Relaxed structures: P3221 SiO2(10-10) on R-3c AlF3(0001)

3 cells of SiO2(10-10) on 4 of AlF3(0001), with [1-210] along [11-20]; the film is strained by +2.9% and −1.6% in the plane and −0.4% along its normal. The learned potential PET-MAD placed the film on the substrate, for up to three pairs of terminations. DFT then relaxed up to 6 Å on each side of the interface, with the rest of the substrate held and the rest of the film rigid, and the same atoms of each slab alone.

The interface (36 Al, 108 F, 90 O and 45 Si atoms), relaxed in r2SCAN+rVV10:
279
Lattice="-2.3976 4.1527 0 -14.3854 -8.3054 0 0 0 53.76" pbc="T T F"
F -14.35 -2.751 6.646
F -7.158 1.402 6.646
F -9.265 -1.858 6.855
F -2.073 2.295 6.855
F -10.653 -4.075 7.243
F -3.46 0.077 7.243
Al -9.764 -2.899 8.031
Al -2.571 1.254 8.031
Al -11.97 -6.89 8.256
Al -4.777 -2.737 8.256
F -13.924 -4.217 9.047
F -6.731 -0.064 9.047
F -13.493 -6.656 9.059
F -11.104 -2.469 9.142
F -6.3 -2.504 9.059
F -3.912 1.683 9.142
F -11.05 -5.789 9.205
F -9.034 -4.127 9.171
F -8.706 -1.702 9.231
F -3.857 -1.637 9.205
F -1.841 0.026 9.171
F -1.513 2.45 9.231
Al -14.464 -5.567 10.184
Al -9.55 -5.494 10.21
Al -7.271 -1.414 10.184
Al -2.357 -1.341 10.21
F -12.968 -5.261 11.196
F -15.326 -4.387 11.231
F -10.54 -4.408 11.248
F -12.49 -2.757 11.226
F -5.776 -1.108 11.196
F -3.347 -0.256 11.248
F -8.133 -0.234 11.231
F -5.297 1.395 11.226
F -14.863 -6.929 11.263
F -7.67 -2.777 11.263
F -10.525 -1.119 11.263
F -3.332 3.034 11.263
Al -16.774 -4.154 12.296
Al -11.998 -4.149 12.273
Al -9.582 -0.001 12.296
Al -4.805 0.003 12.273
F -13.429 -7.194 13.327
F -11.503 -5.537 13.327
F -13.429 -3.88 13.327
F -8.634 -3.88 13.327
F -11.031 -3.041 13.327
F -6.236 -3.041 13.327
F -9.106 -1.384 13.327
F -4.311 -1.384 13.327
F -6.236 0.273 13.327
F -1.441 0.272 13.327
F -3.839 1.112 13.327
F -1.913 2.768 13.327
Al -11.988 -6.921 14.367
Al -9.59 -2.769 14.367
Al -4.795 -2.768 14.367
Al -2.398 1.384 14.367
F -12.944 -5.81 15.407
F -14.87 -4.153 15.407
F -10.075 -4.153 15.407
F -12.944 -2.496 15.407
F -8.149 -2.496 15.407
F -10.547 -1.657 15.407
F -5.752 -1.657 15.407
F -7.677 0 15.407
F -2.882 0 15.407
F -5.752 1.657 15.407
F -0.957 1.657 15.407
F -3.354 2.496 15.407
Al -14.385 -5.537 16.447
Al -9.59 -5.537 16.447
Al -7.193 -1.384 16.447
Al -2.398 -1.384 16.447
F -13.901 -6.921 17.487
F -15.826 -5.264 17.487
F -11.031 -5.264 17.487
F -13.429 -4.425 17.487
F -8.634 -4.425 17.487
F -11.503 -2.769 17.487
F -6.708 -2.768 17.487
F -8.634 -1.112 17.487
F -3.839 -1.112 17.487
F -6.236 -0.272 17.487
F -1.441 -0.272 17.487
F -4.311 1.384 17.487
Al -11.988 -4.153 18.527
Al -7.193 -4.153 18.527
Al -4.795 0 18.527
Al 0 0 18.527
F -12.472 -5.537 19.567
F -15.342 -3.88 19.567
F -10.547 -3.88 19.567
F -12.944 -3.041 19.567
F -8.149 -3.041 19.567
F -10.075 -1.384 19.567
F -5.28 -1.384 19.567
F -8.149 0.272 19.567
F -3.354 0.272 19.567
F -5.752 1.112 19.567
F -0.956 1.112 19.567
F -2.882 2.768 19.567
Al -14.402 -2.796 20.605
Al -9.579 -2.765 20.61
Al -7.181 1.386 20.619
Al -2.421 1.399 20.605
F -13.876 -4.175 21.65
F -11.094 -2.548 21.578
F -6.258 -2.547 21.644
F -1.956 0.003 21.572
F -3.871 1.69 21.625
F -1.415 2.451 21.643
F -13.417 -6.679 21.675
F -11.09 -5.787 21.652
F -9.157 -4.17 21.696
F -8.621 -1.671 21.691
F -3.867 -1.661 21.686
F -6.695 -0.002 21.67
Al -12.049 -1.477 22.641
Al -14.39 -5.581 22.709
Al -7.081 -1.379 22.733
Al -2.406 -1.306 22.691
F -10.531 -1.341 23.601
F -3.32 3.245 23.561
F -15.363 -4.482 23.658
F -12.545 -2.867 23.675
F -7.816 -2.808 23.723
F -3.34 -0.14 23.713
F -12.918 -5.255 23.79
F -5.803 -1.247 23.84
F -8.138 -0.299 23.832
F -5.134 1.528 23.84
F -14.722 -6.863 23.885
F -10.472 -4.562 23.893
Al -9.706 -0.112 24.456
Al -11.959 -4.172 24.769
Al -16.734 -4.226 24.855
Al -4.117 0.706 25.089
F -2.929 1.877 25.444
O -15.375 -3.762 25.949
F -11.457 -3.108 25.93
O -7.816 -4.463 26.026
F -1.139 0.18 25.998
F -3.458 -0.747 26.054
F -12.251 -5.451 26.161
O -5.361 0.924 26.331
F -7.663 -2.049 26.747
Si -12.656 -6.844 27.04
Si -5.536 2.244 27.172
Si -7.753 -3.528 27.314
O -13.693 -2.995 27.835
O -13.832 -6.342 28.023
O -4.224 2.645 27.987
O -4.42 -1.726 28.113
O -8.806 0.268 28.11
O -9.062 -3.619 28.236
O -1.968 1.558 28.89
O -11.562 -4.145 28.956
O -6.753 -1.093 29.122
Si -14.78 -6.9 29.226
Si -12.787 -3.111 29.166
Si -3.192 2.566 29.205
Si -9.999 -4.277 29.371
Si -8.045 -0.194 29.447
O -12.1 -1.697 29.521
Si -5.246 -1.545 29.484
O -2.495 3.995 29.467
O -5.211 -2.989 30.22
O -9.085 -1.046 30.321
O -13.734 -3.6 30.381
O -4.629 -0.464 30.483
O -4.049 2.095 30.499
O -14.402 -6.136 30.595
O -9.66 -3.578 30.788
Si -13.854 -4.851 31.398
Si -9.094 -2.209 31.429
Si -4.213 0.778 31.412
O -12.382 -5.152 32.008
O -7.591 -2.394 32.005
O -2.764 0.417 32.014
O -14.893 -4.5 32.584
O -10.098 -1.732 32.584
O -5.303 1.037 32.584
O -12.674 -2.104 33.152
O -7.878 0.664 33.152
O -3.083 3.433 33.152
Si -11.56 -5.312 33.388
Si -6.765 -2.543 33.388
Si -1.97 0.225 33.388
Si -15.948 -5.076 33.669
Si -11.153 -2.308 33.669
Si -6.358 0.461 33.669
O -10.98 -3.892 33.904
O -6.185 -1.124 33.904
O -1.39 1.645 33.904
O -12.584 -5.937 34.475
O -7.789 -3.169 34.475
O -2.993 -0.4 34.475
O -15.661 -4.3 35.053
O -10.866 -1.531 35.053
O -6.071 1.237 35.053
Si -12.678 -7.058 35.63
Si -7.883 -4.29 35.63
Si -3.087 -1.521 35.63
O -13.576 -3.099 36.207
O -8.781 -0.331 36.207
O -3.986 2.438 36.207
O -13.694 -6.577 36.786
O -8.899 -3.808 36.786
O -4.104 -1.04 36.786
O -11.475 -4.18 37.354
O -6.68 -1.412 37.354
O -1.884 1.357 37.354
Si -12.759 -3.236 37.59
Si -7.964 -0.467 37.59
Si -3.169 2.301 37.59
Si -14.75 -7.152 37.871
Si -9.954 -4.384 37.871
Si -5.159 -1.615 37.871
O -12.179 -1.816 38.106
O -7.383 0.953 38.106
O -2.588 3.721 38.106
O -13.783 -3.861 38.677
O -8.987 -1.092 38.677
O -4.192 1.676 38.677
O -14.462 -6.376 39.255
O -9.667 -3.608 39.255
O -4.872 -0.839 39.255
Si -13.876 -4.982 39.832
Si -9.081 -2.214 39.832
Si -4.286 0.555 39.832
O -12.377 -5.175 40.409
O -7.582 -2.407 40.409
O -2.787 0.362 40.409
O -14.893 -4.5 40.988
O -10.098 -1.732 40.988
O -5.303 1.037 40.988
O -12.674 -2.104 41.556
O -7.878 0.664 41.556
O -3.083 3.433 41.556
Si -11.56 -5.312 41.793
Si -6.765 -2.543 41.793
Si -1.97 0.225 41.793
Si -15.942 -5.075 42.073
Si -11.147 -2.307 42.073
Si -6.352 0.462 42.073
O -10.982 -3.895 42.324
O -6.186 -1.126 42.324
O -1.391 1.642 42.324
O -12.613 -5.924 42.869
O -7.818 -3.156 42.869
O -3.023 -0.387 42.869
O -15.6 -4.297 43.443
O -10.805 -1.529 43.443
O -6.01 1.24 43.443
Si -12.666 -7.047 44.033
Si -7.87 -4.278 44.033
Si -3.075 -1.51 44.033
O -13.613 -2.882 44.703
O -8.818 -0.114 44.703
O -4.023 2.655 44.703
O -13.78 -6.645 45.162
O -8.984 -3.877 45.162
O -4.189 -1.108 45.162
O -11.424 -3.287 45.901
O -6.629 -0.519 45.901
O -1.834 2.25 45.901
Si -15.025 -7.03 46.031
Si -10.23 -4.262 46.031
Si -5.435 -1.494 46.031
Si -13.048 -3.077 46.26
Si -8.252 -0.309 46.26
Si -3.457 2.46 46.26
O -10.46 -5.616 46.775
O -5.665 -2.848 46.775
O -0.87 -0.079 46.775
O -13.793 -4.101 47.115
O -8.998 -1.333 47.115
O -4.203 1.436 47.115

The strained slab of P3221 SiO2(10-10) alone (90 O and 45 Si atoms), relaxed in r2SCAN+rVV10:
135
Lattice="-2.3976 4.1527 0 -14.3854 -8.3054 0 0 0 34.56" pbc="T T F"
O -15.582 -4.716 7.337
O -10.787 -1.946 7.335
O -5.992 0.825 7.332
Si -15.122 -3.511 8.123
Si -10.327 -0.742 8.122
Si -5.532 2.028 8.122
O -13.608 -3.064 8.423
O -8.813 -0.296 8.423
O -4.018 2.473 8.423
O -13.696 -6.722 9.006
O -8.9 -3.953 9.006
O -4.105 -1.185 9.006
O -11.511 -4.223 9.597
O -6.716 -1.454 9.597
O -1.921 1.314 9.598
Si -12.773 -3.253 9.797
Si -7.978 -0.484 9.797
Si -3.183 2.284 9.797
Si -14.796 -7.203 10.103
Si -10.001 -4.435 10.103
Si -5.206 -1.666 10.103
O -12.211 -1.86 10.387
O -7.416 0.909 10.387
O -2.622 3.677 10.388
O -13.836 -3.903 10.849
O -9.041 -1.135 10.849
O -4.246 1.634 10.849
O -14.487 -6.402 11.467
O -9.692 -3.633 11.467
O -4.897 -0.865 11.467
Si -13.91 -5.002 12.032
Si -9.115 -2.234 12.032
Si -4.32 0.534 12.032
O -12.41 -5.184 12.611
O -7.614 -2.416 12.611
O -2.819 0.353 12.611
O -14.926 -4.521 13.191
O -10.131 -1.753 13.191
O -5.335 1.016 13.191
O -12.706 -2.125 13.758
O -7.911 0.644 13.758
O -3.116 3.412 13.758
Si -11.593 -5.333 13.995
Si -6.798 -2.564 13.995
Si -2.003 0.204 13.995
Si -15.981 -5.097 14.275
Si -11.186 -2.328 14.275
Si -6.391 0.44 14.275
O -11.012 -3.913 14.511
O -6.217 -1.145 14.511
O -1.422 1.624 14.511
O -12.616 -5.958 15.082
O -7.821 -3.189 15.082
O -3.026 -0.421 15.082
O -15.693 -4.321 15.66
O -10.898 -1.552 15.66
O -6.103 1.216 15.66
Si -12.71 -7.079 16.237
Si -7.915 -4.311 16.237
Si -3.12 -1.542 16.237
O -13.609 -3.12 16.814
O -8.814 -0.351 16.814
O -4.019 2.417 16.814
O -13.727 -6.597 17.393
O -8.932 -3.829 17.393
O -4.136 -1.06 17.393
O -11.507 -4.201 17.96
O -6.712 -1.433 17.96
O -1.917 1.336 17.96
Si -12.792 -3.256 18.197
Si -7.996 -0.488 18.197
Si -3.201 2.281 18.197
Si -14.782 -7.173 18.477
Si -9.987 -4.405 18.477
Si -5.192 -1.636 18.477
O -12.211 -1.837 18.713
O -7.416 0.932 18.713
O -2.621 3.7 18.713
O -13.815 -3.882 19.284
O -9.02 -1.113 19.284
O -4.225 1.655 19.284
O -14.495 -6.397 19.862
O -9.699 -3.628 19.862
O -4.904 -0.86 19.862
Si -13.909 -5.003 20.439
Si -9.114 -2.234 20.439
Si -4.319 0.534 20.439
O -12.41 -5.196 21.016
O -7.615 -2.428 21.016
O -2.82 0.341 21.016
O -14.926 -4.521 21.595
O -10.131 -1.753 21.595
O -5.335 1.016 21.595
O -12.706 -2.125 22.163
O -7.911 0.644 22.163
O -3.116 3.412 22.163
Si -11.593 -5.333 22.399
Si -6.798 -2.564 22.399
Si -2.003 0.204 22.399
Si -15.975 -5.096 22.68
Si -11.18 -2.328 22.68
Si -6.385 0.441 22.68
O -11.014 -3.915 22.931
O -6.219 -1.147 22.931
O -1.424 1.622 22.931
O -12.646 -5.945 23.475
O -7.851 -3.176 23.475
O -3.056 -0.408 23.475
O -15.633 -4.318 24.05
O -10.837 -1.549 24.05
O -6.042 1.219 24.05
Si -12.698 -7.068 24.64
Si -7.903 -4.299 24.64
Si -3.108 -1.531 24.64
O -13.646 -2.903 25.31
O -8.851 -0.135 25.31
O -4.055 2.634 25.31
O -13.812 -6.666 25.769
O -9.017 -3.897 25.769
O -4.222 -1.129 25.769
O -11.457 -3.308 26.507
O -6.662 -0.54 26.507
O -1.867 2.229 26.507
Si -15.057 -7.051 26.638
Si -10.262 -4.283 26.638
Si -5.467 -1.514 26.638
Si -13.08 -3.098 26.867
Si -8.285 -0.329 26.867
Si -3.49 2.439 26.867
O -10.493 -5.637 27.381
O -5.697 -2.869 27.381
O -0.902 -0.1 27.381
O -13.826 -4.122 27.722
O -9.031 -1.353 27.722
O -4.236 1.415 27.722
